Relaxed structures: I4/mmm ZrAl3(101) on P63/mmc Ru(10-10)

3 cells of ZrAl3(101) on 9 of Ru(10-10), with [11-1] along [1-21-1]; the film is strained by +2.1% and −4.0% in the plane and +0.8% along its normal. The learned potential PET-MAD placed the film on the substrate, for up to three pairs of terminations. DFT then relaxed up to 6 Å on each side of the interface, with the rest of the substrate held and the rest of the film rigid, and the same atoms of each slab alone.

The interface (54 Al, 90 Ru and 18 Zr atoms), relaxed in r2SCAN+rVV10:
162
Lattice="8.0975 4.2669 0 -8.0975 8.5338 0 0 0 35.84" pbc="T T F"
Ru -2.698 3.196 6.786
Ru 0.001 3.196 6.786
Ru 2.7 3.196 6.786
Ru 5.399 3.196 6.786
Ru -5.397 7.463 6.786
Ru -2.698 7.463 6.786
Ru 0.001 7.463 6.786
Ru 2.7 7.463 6.786
Ru 0.001 11.73 6.786
Ru 1.352 1.063 7.448
Ru -4.047 5.33 7.448
Ru -1.348 5.33 7.448
Ru 1.352 5.33 7.448
Ru 4.051 5.33 7.448
Ru 6.75 5.33 7.448
Ru -4.047 9.597 7.448
Ru -1.348 9.597 7.448
Ru 1.352 9.597 7.448
Ru -1.35 3.199 8.972
Ru 1.349 3.199 8.972
Ru 4.048 3.199 8.972
Ru -6.749 7.466 8.972
Ru -4.05 7.466 8.972
Ru -1.35 7.466 8.972
Ru 1.349 7.466 8.972
Ru 4.048 7.466 8.972
Ru -1.35 11.732 8.972
Ru 0 1.065 9.741
Ru -2.699 5.331 9.741
Ru 0 5.331 9.741
Ru 2.699 5.331 9.741
Ru 5.398 5.331 9.741
Ru -5.399 9.598 9.741
Ru -2.699 9.598 9.741
Ru 0 9.598 9.741
Ru 2.699 9.598 9.741
Ru -2.7 3.2 11.326
Ru -0.001 3.2 11.326
Ru 2.698 3.2 11.326
Ru 5.397 3.2 11.326
Ru -5.399 7.466 11.326
Ru -2.7 7.466 11.326
Ru -0.001 7.466 11.326
Ru 2.698 7.466 11.326
Ru -0.001 11.733 11.326
Ru 1.345 1.05 12.105
Ru -4.041 5.343 12.086
Ru -1.352 5.339 12.112
Ru 1.342 5.332 12.099
Ru 4.049 5.336 12.091
Ru 6.747 5.328 12.108
Ru -4.057 9.583 12.099
Ru -1.349 9.593 12.099
Ru 1.351 9.611 12.085
Ru 1.323 3.172 13.646
Ru 4.027 3.192 13.615
Ru 1.332 7.457 13.638
Ru 4.069 7.486 13.622
Ru -1.357 3.195 13.671
Ru -1.352 7.448 13.718
Ru -6.739 7.475 13.712
Ru -4.041 7.469 13.707
Ru -1.354 11.736 13.682
Ru 2.696 5.321 14.411
Ru 5.363 5.359 14.416
Ru -2.73 9.594 14.42
Ru 0.018 9.591 14.387
Ru 2.731 9.611 14.405
Ru -0.021 1.048 14.461
Ru -2.698 5.34 14.456
Ru -0.003 5.312 14.471
Ru -5.39 9.578 14.466
Ru 2.696 3.202 15.835
Ru 5.334 3.287 15.826
Ru 2.713 7.452 15.76
Ru -0.021 3.14 15.894
Ru -2.745 3.149 15.973
Ru -2.703 7.421 16.047
Ru 0.028 7.398 15.989
Ru 0.019 11.81 16.034
Ru -5.372 7.526 16.068
Ru -1.312 9.643 16.532
Ru 1.409 9.659 16.611
Ru -1.4 5.169 16.791
Ru -4.078 5.27 16.829
Ru 1.317 1.131 16.898
Ru 1.349 5.177 16.855
Ru 6.681 5.344 16.914
Ru 4.02 5.385 16.935
Ru -4.017 9.733 16.87
Al 2.369 7.241 18.023
Al -1.967 11.474 18.037
Al 3.071 3.19 18.234
Al 0.084 8.695 18.275
Al 0.124 3.336 18.435
Al -2.497 8.716 18.534
Al -0.087 6.141 18.575
Al -2.709 6.169 18.8
Zr -3.015 3.358 18.947
Al -5.295 8.936 18.879
Zr -5.661 6.019 19.125
Zr -0.142 0.477 19.239
Al 4.976 4.891 19.415
Al -0.444 10.569 20.045
Zr 2.117 5.092 20.175
Al 2.317 7.807 20.398
Zr -3.332 10.718 20.406
Zr -0.653 7.854 20.648
Al 1.777 2.246 20.767
Al -0.936 5.02 20.869
Al -3.656 7.861 20.893
Al -1.152 2.339 21.13
Al -6.513 7.973 21.242
Al -3.798 5.141 21.261
Al 4.132 6.516 21.716
Al 6.614 3.856 21.767
Al 1.262 9.551 21.89
Al 3.673 3.838 22.288
Al 1.02 6.593 22.397
Al -1.743 9.548 22.395
Al 0.779 3.884 22.774
Al -4.665 9.608 22.808
Al -1.964 6.723 22.875
Zr 0.404 1.087 23.291
Zr -2.262 3.903 23.326
Zr -4.981 6.781 23.358
Al 5.672 5.493 23.806
Al 2.973 8.338 23.806
Al 0.274 11.183 23.806
Zr 2.815 5.632 24.25
Zr 0.115 8.477 24.25
Zr -2.584 11.321 24.25
Al 2.452 2.778 24.761
Al -0.247 5.623 24.761
Al -2.946 8.467 24.761
Al -0.512 2.867 25.325
Al -3.211 5.711 25.325
Al -5.91 8.556 25.325
Al 7.382 4.391 25.806
Al 4.683 7.235 25.806
Al 1.983 10.08 25.806
Al 4.479 4.486 26.201
Al 1.779 7.33 26.201
Al -0.92 10.175 26.201
Al 1.482 4.513 26.599
Al -1.217 7.358 26.599
Al -3.917 10.202 26.599
Zr 1.155 1.684 27.317
Zr -1.544 4.528 27.317
Zr -4.243 7.373 27.317
Al 6.325 6.085 27.868
Al 3.626 8.929 27.868
Al 0.926 11.774 27.868
Zr 6.144 3.365 28.13
Zr 3.445 6.21 28.13
Zr 0.746 9.054 28.13
Al 3.282 3.492 28.495
Al 0.583 6.337 28.495
Al -2.116 9.181 28.495
Al 0.794 3.886 29.101
Al -1.906 6.73 29.101
Al -4.605 9.575 29.101

The strained slab of I4/mmm ZrAl3(101) alone (54 Al and 18 Zr atoms), relaxed in r2SCAN+rVV10:
72
Lattice="8.0975 4.2669 0 -8.0975 8.5338 0 0 0 25.6" pbc="T T F"
Al 0.017 9.261 7.093
Al 1.915 7.449 7.178
Al -1.794 11.311 7.228
Al -0.152 5.831 7.743
Al -2.566 8.801 7.793
Al 2.533 2.828 7.877
Al -0.013 3.285 8.339
Al -2.745 6.204 8.335
Al -5.278 8.854 8.367
Zr -0.235 0.477 8.717
Zr -3.003 3.36 8.729
Zr -5.724 6.05 8.728
Al 4.961 4.855 8.899
Al -0.422 10.593 9.404
Zr 2.085 5.048 9.627
Al 2.339 7.769 9.623
Zr -0.585 7.861 9.738
Zr -3.346 10.712 9.728
Al 1.733 2.178 10.316
Al -0.96 5.049 10.263
Al -3.627 7.893 10.289
Al -1.228 2.273 10.662
Al -3.875 5.152 10.713
Al -6.593 7.935 10.693
Al 6.594 3.811 11.149
Al 4.046 6.527 11.16
Al 1.239 9.485 11.246
Al 3.669 3.818 11.668
Al 0.979 6.627 11.713
Al -1.701 9.515 11.695
Al 0.739 3.9 12.176
Al -1.942 6.748 12.197
Al -4.636 9.587 12.196
Zr 0.383 1.07 12.704
Zr -2.3 3.917 12.721
Zr -5.002 6.765 12.744
Al 5.648 5.483 13.183
Al 2.949 8.327 13.183
Al 0.25 11.172 13.183
Zr 2.791 5.621 13.628
Zr 0.091 8.466 13.628
Zr -2.608 11.311 13.628
Al 2.429 2.767 14.138
Al -0.271 5.612 14.138
Al -2.97 8.457 14.138
Al -0.536 2.856 14.702
Al -3.235 5.701 14.702
Al -5.934 8.545 14.702
Al 7.358 4.38 15.184
Al 4.659 7.225 15.184
Al 1.96 10.069 15.184
Al 4.455 4.475 15.578
Al 1.756 7.319 15.578
Al -0.943 10.164 15.578
Al 1.458 4.502 15.976
Al -1.241 7.347 15.976
Al -3.94 10.191 15.976
Zr 1.132 1.673 16.694
Zr -1.567 4.517 16.694
Zr -4.267 7.362 16.694
Al 6.301 6.074 17.246
Al 3.602 8.919 17.246
Al 0.902 11.763 17.246
Zr 6.12 3.354 17.507
Zr 3.421 6.199 17.507
Zr 0.722 9.044 17.507
Al 3.259 3.481 17.872
Al 0.559 6.326 17.872
Al -2.14 9.171 17.872
Al 0.77 3.875 18.479
Al -1.929 6.72 18.479
Al -4.629 9.564 18.479

The interface (54 Al, 90 Ru and 18 Zr atoms), relaxed in r2SCAN+rVV10:
162
Lattice="8.0975 4.2669 0 -8.0975 8.5338 0 0 0 35.84" pbc="T T F"
Ru -2.698 3.196 6.688
Ru 0.001 3.196 6.688
Ru 2.7 3.196 6.688
Ru 5.399 3.196 6.688
Ru -5.397 7.463 6.688
Ru -2.698 7.463 6.688
Ru 0.001 7.463 6.688
Ru 2.7 7.463 6.688
Ru 0.001 11.73 6.688
Ru 1.352 1.063 7.35
Ru -4.047 5.33 7.35
Ru -1.348 5.33 7.35
Ru 1.352 5.33 7.35
Ru 4.051 5.33 7.35
Ru 6.75 5.33 7.35
Ru -4.047 9.597 7.35
Ru -1.348 9.597 7.35
Ru 1.352 9.597 7.35
Ru -1.35 3.199 8.873
Ru 1.349 3.199 8.873
Ru 4.048 3.199 8.873
Ru -6.749 7.466 8.873
Ru -4.05 7.466 8.873
Ru -1.35 7.466 8.873
Ru 1.349 7.466 8.873
Ru 4.048 7.466 8.873
Ru -1.35 11.732 8.873
Ru 0 1.065 9.643
Ru -2.699 5.331 9.643
Ru 0 5.331 9.643
Ru 2.699 5.331 9.643
Ru 5.398 5.331 9.643
Ru -5.399 9.598 9.643
Ru -2.699 9.598 9.643
Ru 0 9.598 9.643
Ru 2.699 9.598 9.643
Ru -2.7 3.2 11.228
Ru -0.001 3.2 11.228
Ru 2.698 3.2 11.228
Ru 5.397 3.2 11.228
Ru -5.399 7.466 11.228
Ru -2.7 7.466 11.228
Ru -0.001 7.466 11.228
Ru 2.698 7.466 11.228
Ru -0.001 11.733 11.228
Ru 1.349 1.054 12.002
Ru -4.051 5.342 11.996
Ru -1.351 5.346 11.992
Ru 1.356 5.334 11.991
Ru 4.053 5.321 12
Ru 6.745 5.313 11.984
Ru -4.043 9.606 12.017
Ru -1.347 9.61 12.007
Ru 1.34 9.608 11.992
Ru -1.372 3.181 13.507
Ru 1.338 7.49 13.54
Ru 4.042 7.455 13.54
Ru 1.38 3.199 13.551
Ru 4.048 3.198 13.623
Ru -6.748 7.47 13.611
Ru -4.051 7.471 13.598
Ru -1.372 7.486 13.591
Ru -1.344 11.722 13.631
Ru 0.005 1.044 14.325
Ru -2.693 5.347 14.312
Ru 0.008 5.348 14.275
Ru 2.685 5.331 14.296
Ru 5.394 5.311 14.324
Ru 2.698 9.6 14.304
Ru -5.375 9.593 14.361
Ru -2.715 9.619 14.38
Ru -0.01 9.616 14.387
Ru -2.692 3.179 15.74
Ru -0.006 3.229 15.659
Ru 0.003 7.443 15.781
Ru 2.651 7.42 15.793
Ru 2.714 3.303 15.906
Ru -5.398 7.404 15.87
Ru -2.709 7.446 15.9
Ru 5.419 3.281 16.006
Ru 0.006 11.741 15.968
Ru 1.357 1.226 16.581
Ru -4.072 5.159 16.576
Ru -1.282 5.215 16.637
Ru -4.023 9.652 16.64
Ru 4.001 5.424 16.715
Ru 6.745 5.454 16.666
Ru 1.353 9.532 16.696
Ru -1.373 9.559 16.73
Ru 1.335 5.395 16.787
Al 0.402 3.191 17.989
Al -2.649 6.215 18.221
Al -0.409 7.655 18.224
Al -5.433 8.448 18.155
Al -2.438 3.449 18.255
Al 0.145 0.514 18.602
Al -5.174 6.064 18.62
Zr 2.582 7.583 18.578
Al -2.897 10.657 18.671
Zr 5.389 4.877 18.846
Zr 0.022 10.49 18.813
Al 2.503 4.856 19.023
Zr -0.38 5.208 19.709
Zr 2.359 2.18 19.758
Zr -3.118 8.123 19.873
Al -0.733 2.362 20.381
Al -3.396 5.127 20.487
Al -6.146 7.929 20.54
Al 7.092 3.762 20.814
Al 4.363 6.664 20.75
Al 1.736 9.384 20.836
Al 4.167 3.824 21.202
Al 1.52 6.682 21.19
Al -1.212 9.555 21.264
Al 1.253 3.927 21.727
Al -1.44 6.799 21.78
Al -4.19 9.626 21.84
Al 0.958 1.185 22.279
Al -1.677 4.021 22.289
Al -4.397 6.847 22.313
Zr 5.997 5.442 22.759
Zr 3.339 8.267 22.819
Zr 0.614 11.108 22.801
Al 3.172 5.572 23.248
Al 0.485 8.411 23.276
Al -2.223 11.269 23.289
Zr 3.034 2.882 23.737
Zr 0.335 5.726 23.737
Zr -2.364 8.571 23.737
Al -0.014 2.903 24.239
Al -2.713 5.748 24.239
Al -5.412 8.592 24.239
Al 7.833 4.406 24.714
Al 5.134 7.25 24.714
Al 2.435 10.095 24.714
Al 4.874 4.458 25.267
Al 2.175 7.302 25.267
Al -0.524 10.147 25.267
Al 1.944 4.526 25.775
Al -0.755 7.371 25.775
Al -3.454 10.215 25.775
Al 1.684 1.774 26.189
Al -1.016 4.619 26.189
Al -3.715 7.464 26.189
Zr -1.332 1.792 26.621
Zr -4.031 4.637 26.621
Zr -6.73 7.482 26.621
Al 3.898 6.208 27.298
Al 1.199 9.053 27.298
Al -1.5 11.897 27.298
Zr 3.715 3.479 27.747
Zr 1.016 6.324 27.747
Zr -1.683 9.168 27.747
Al 0.644 3.474 28.095
Al -2.055 6.318 28.095
Al -4.755 9.163 28.095
Al 0.494 0.791 28.631
Al -2.206 3.635 28.631
Al -4.905 6.48 28.631
Al 5.683 5.179 29.213
Al 2.984 8.023 29.213
Al 0.285 10.868 29.213

The strained slab of I4/mmm ZrAl3(101) alone (54 Al and 18 Zr atoms), relaxed in r2SCAN+rVV10:
72
Lattice="8.0975 4.2669 0 -8.0975 8.5338 0 0 0 25.6" pbc="T T F"
Al 0.081 3.015 7.224
Al -2.618 5.86 7.225
Al -5.317 8.704 7.224
Al 0.215 0.516 7.666
Al -2.484 3.361 7.666
Al -5.183 6.205 7.666
Zr 5.394 4.888 8.084
Zr 2.695 7.733 8.084
Zr -0.004 10.578 8.084
Al 2.507 5.004 8.411
Al -0.193 7.849 8.411
Al -2.892 10.694 8.411
Zr 2.306 2.293 9.008
Zr -0.393 5.137 9.008
Zr -3.092 7.982 9.008
Al -0.726 2.302 9.649
Al -3.425 5.146 9.649
Al -6.124 7.991 9.649
Al 7.087 3.775 10.024
Al 4.388 6.62 10.024
Al 1.689 9.464 10.024
Al 4.183 3.863 10.451
Al 1.484 6.708 10.451
Al -1.215 9.552 10.451
Al 1.26 3.954 10.976
Al -1.439 6.798 10.976
Al -4.138 9.643 10.976
Al 1.007 1.192 11.496
Al -1.693 4.037 11.496
Al -4.392 6.881 11.496
Zr 6.027 5.453 12.005
Zr 3.328 8.298 12.005
Zr 0.629 11.143 12.005
Al 3.183 5.591 12.475
Al 0.484 8.436 12.475
Al -2.215 11.28 12.475
Zr 3.041 2.896 12.946
Zr 0.342 5.74 12.946
Zr -2.357 8.585 12.946
Al -0.007 2.917 13.448
Al -2.706 5.762 13.448
Al -5.405 8.606 13.448
Al 7.841 4.42 13.922
Al 5.141 7.264 13.922
Al 2.442 10.109 13.922
Al 4.881 4.472 14.476
Al 2.182 7.316 14.476
Al -0.517 10.161 14.476
Al 1.951 4.54 14.984
Al -0.748 7.385 14.984
Al -3.447 10.229 14.984
Al 1.691 1.788 15.397
Al -1.009 4.633 15.397
Al -3.708 7.478 15.397
Zr -1.325 1.806 15.83
Zr -4.024 4.651 15.83
Zr -6.723 7.496 15.83
Al 3.905 6.222 16.506
Al 1.206 9.067 16.506
Al -1.493 11.911 16.506
Zr 3.722 3.493 16.956
Zr 1.023 6.338 16.956
Zr -1.676 9.182 16.956
Al 0.651 3.488 17.303
Al -2.048 6.332 17.303
Al -4.748 9.177 17.303
Al 0.501 0.805 17.839
Al -2.199 3.649 17.839
Al -4.898 6.494 17.839
Al 5.691 5.193 18.422
Al 2.991 8.037 18.422
Al 0.292 10.882 18.422

The interface (54 Al, 90 Ru and 18 Zr atoms), relaxed in r2SCAN+rVV10:
162
Lattice="8.0975 4.2669 0 -8.0975 8.5338 0 0 0 35.84" pbc="T T F"
Ru -2.698 3.196 6.672
Ru 0.001 3.196 6.672
Ru 2.7 3.196 6.672
Ru 5.399 3.196 6.672
Ru -5.397 7.463 6.672
Ru -2.698 7.463 6.672
Ru 0.001 7.463 6.672
Ru 2.7 7.463 6.672
Ru 0.001 11.73 6.672
Ru 1.352 1.063 7.334
Ru -4.047 5.33 7.334
Ru -1.348 5.33 7.334
Ru 1.352 5.33 7.334
Ru 4.051 5.33 7.334
Ru 6.75 5.33 7.334
Ru -4.047 9.597 7.334
Ru -1.348 9.597 7.334
Ru 1.352 9.597 7.334
Ru -1.35 3.199 8.858
Ru 1.349 3.199 8.858
Ru 4.048 3.199 8.858
Ru -6.749 7.466 8.858
Ru -4.05 7.466 8.858
Ru -1.35 7.466 8.858
Ru 1.349 7.466 8.858
Ru 4.048 7.466 8.858
Ru -1.35 11.732 8.858
Ru 0 1.065 9.627
Ru -2.699 5.331 9.627
Ru 0 5.331 9.627
Ru 2.699 5.331 9.627
Ru 5.398 5.331 9.627
Ru -5.399 9.598 9.627
Ru -2.699 9.598 9.627
Ru 0 9.598 9.627
Ru 2.699 9.598 9.627
Ru -2.7 3.2 11.212
Ru -0.001 3.2 11.212
Ru 2.698 3.2 11.212
Ru 5.397 3.2 11.212
Ru -5.399 7.466 11.212
Ru -2.7 7.466 11.212
Ru -0.001 7.466 11.212
Ru 2.698 7.466 11.212
Ru -0.001 11.733 11.212
Ru 1.355 1.073 11.989
Ru -4.046 5.331 11.978
Ru -1.35 5.322 11.985
Ru 1.352 5.32 11.976
Ru 4.052 5.326 11.982
Ru 6.749 5.333 11.989
Ru -4.051 9.61 11.983
Ru -1.353 9.612 11.978
Ru 1.349 9.613 11.979
Ru -4.058 7.474 13.531
Ru -1.357 7.467 13.518
Ru 1.347 7.464 13.498
Ru 4.066 7.47 13.548
Ru -1.347 3.199 13.59
Ru 1.353 3.204 13.597
Ru 4.04 3.197 13.596
Ru -6.757 7.481 13.563
Ru -1.35 11.73 13.586
Ru 0.014 1.069 14.327
Ru -2.712 5.325 14.31
Ru -0.005 5.32 14.296
Ru 2.707 5.32 14.325
Ru 5.403 5.325 14.3
Ru -5.412 9.596 14.313
Ru -2.718 9.603 14.317
Ru 0.024 9.619 14.304
Ru 2.695 9.62 14.273
Ru -2.715 7.435 15.72
Ru 0.017 7.468 15.724
Ru 2.697 7.508 15.705
Ru 2.706 3.175 15.899
Ru 5.399 3.172 15.923
Ru -2.676 3.269 15.888
Ru 0.017 3.253 15.924
Ru -5.425 7.431 15.851
Ru 0.012 11.715 15.855
Ru 6.784 5.424 16.524
Ru 1.314 5.43 16.618
Ru 4.086 5.45 16.574
Ru -1.342 9.474 16.568
Ru 1.319 1.034 16.695
Ru -1.356 5.413 16.694
Ru -4.105 9.483 16.667
Ru 1.413 9.53 16.723
Ru -4.061 5.358 16.766
Al 3.042 7.395 18.083
Al -2.813 7.404 18.203
Al 5.629 4.347 18.304
Al -0.019 10.655 18.272
Zr 0.032 7.491 18.386
Zr 2.741 4.493 18.552
Al -0.115 4.632 18.737
Zr -5.607 7.532 18.699
Zr -2.715 10.2 18.68
Al 2.553 1.759 18.788
Zr -0.293 1.827 19.019
Zr -2.974 4.788 19.166
Al 1.972 9.144 19.807
Al 4.67 6.251 19.975
Al -0.806 11.986 20.225
Al 1.71 6.338 20.396
Al 4.353 3.41 20.531
Al -0.922 9.154 20.485
Al 1.438 3.448 20.797
Al -1.209 6.388 20.755
Al -4.002 9.103 20.852
Al -1.393 3.559 21.189
Al -4.235 6.413 21.195
Al -6.782 9.202 21.192
Al 3.692 7.962 21.831
Al 6.351 5.141 21.93
Al 1.018 10.774 21.884
Zr 3.294 5.116 22.381
Zr 0.639 7.952 22.387
Zr -2.096 10.775 22.427
Al 3.142 2.373 22.835
Al 0.455 5.233 22.805
Al -2.229 8.065 22.825
Zr -2.375 5.374 23.205
Zr 0.318 2.52 23.253
Zr -5.071 8.21 23.298
Al 5.367 6.819 23.816
Al 2.668 9.663 23.816
Al -0.031 12.508 23.816
Al 5.127 4.084 24.285
Al 2.428 6.928 24.285
Al -0.271 9.773 24.285
Al 2.156 4.118 24.802
Al -0.543 6.962 24.802
Al -3.242 9.807 24.802
Al 1.906 1.319 25.318
Al -0.793 4.163 25.318
Al -3.492 7.008 25.318
Al -1.026 1.417 25.787
Al -3.726 4.262 25.787
Al -6.425 7.107 25.787
Zr 4.013 5.71 26.238
Zr 1.314 8.555 26.238
Zr -1.385 11.399 26.238
Al 3.872 3.02 26.776
Al 1.173 5.865 26.776
Al -1.526 8.709 26.776
Zr 1.009 3.133 27.252
Zr -1.69 5.978 27.252
Zr -4.39 8.822 27.252
Al -2.056 3.11 27.683
Al -4.755 5.955 27.683
Al -7.454 8.799 27.683
Al 5.766 4.678 28.269
Al 3.067 7.522 28.269
Al 0.367 10.367 28.269
Al 2.921 4.845 28.812
Al 0.221 7.69 28.812
Al -2.478 10.535 28.812
Al 2.918 2.205 29.207
Al 0.219 5.05 29.207
Al -2.481 7.894 29.207

The strained slab of I4/mmm ZrAl3(101) alone (54 Al and 18 Zr atoms), relaxed in r2SCAN+rVV10:
72
Lattice="8.0975 4.2669 0 -8.0975 8.5338 0 0 0 25.6" pbc="T T F"
Al 5.617 4.567 7.248
Al 2.918 7.411 7.248
Al 0.219 10.256 7.248
Zr 2.703 4.589 7.56
Zr 0.003 7.434 7.56
Zr -2.696 10.278 7.56
Al 2.533 1.827 7.919
Al -0.166 4.671 7.919
Al -2.865 7.516 7.919
Zr -0.34 1.938 8.43
Zr -3.039 4.782 8.43
Zr -5.738 7.627 8.43
Al 4.658 6.259 9.05
Al 1.959 9.103 9.05
Al -0.74 11.948 9.05
Al 4.4 3.465 9.495
Al 1.701 6.31 9.495
Al -0.998 9.154 9.495
Al 1.478 3.522 9.904
Al -1.221 6.367 9.904
Al -3.92 9.211 9.904
Al 1.252 0.741 10.408
Al -1.447 3.585 10.408
Al -4.146 6.43 10.408
Al 6.393 5.105 10.939
Al 3.693 7.95 10.939
Al 0.994 10.795 10.939
Zr 3.312 5.107 11.488
Zr 0.613 7.951 11.488
Zr -2.086 10.796 11.488
Al 3.169 2.396 11.928
Al 0.469 5.241 11.928
Al -2.23 8.085 11.928
Zr 0.334 2.538 12.367
Zr -2.365 5.383 12.367
Zr -5.064 8.227 12.367
Al 5.376 6.821 12.922
Al 2.677 9.666 12.922
Al -0.023 12.51 12.922
Al 5.136 4.086 13.391
Al 2.437 6.931 13.391
Al -0.263 9.776 13.391
Al 2.165 4.12 13.908
Al -0.535 6.965 13.908
Al -3.234 9.81 13.908
Al 1.914 1.321 14.424
Al -0.785 4.166 14.424
Al -3.484 7.011 14.424
Al -1.018 1.42 14.893
Al -3.717 4.264 14.893
Al -6.416 7.109 14.893
Zr 4.022 5.713 15.344
Zr 1.322 8.557 15.344
Zr -1.377 11.402 15.344
Al 3.88 3.023 15.882
Al 1.181 5.867 15.882
Al -1.518 8.712 15.882
Zr 1.017 3.136 16.358
Zr -1.682 5.98 16.358
Zr -4.381 8.825 16.358
Al -2.048 3.113 16.789
Al -4.747 5.957 16.789
Al -7.446 8.802 16.789
Al 5.774 4.68 17.375
Al 3.075 7.525 17.375
Al 0.376 10.369 17.375
Al 2.929 4.848 17.918
Al 0.23 7.693 17.918
Al -2.469 10.537 17.918
Al 2.926 2.207 18.313
Al 0.227 5.052 18.313
Al -2.472 7.897 18.313
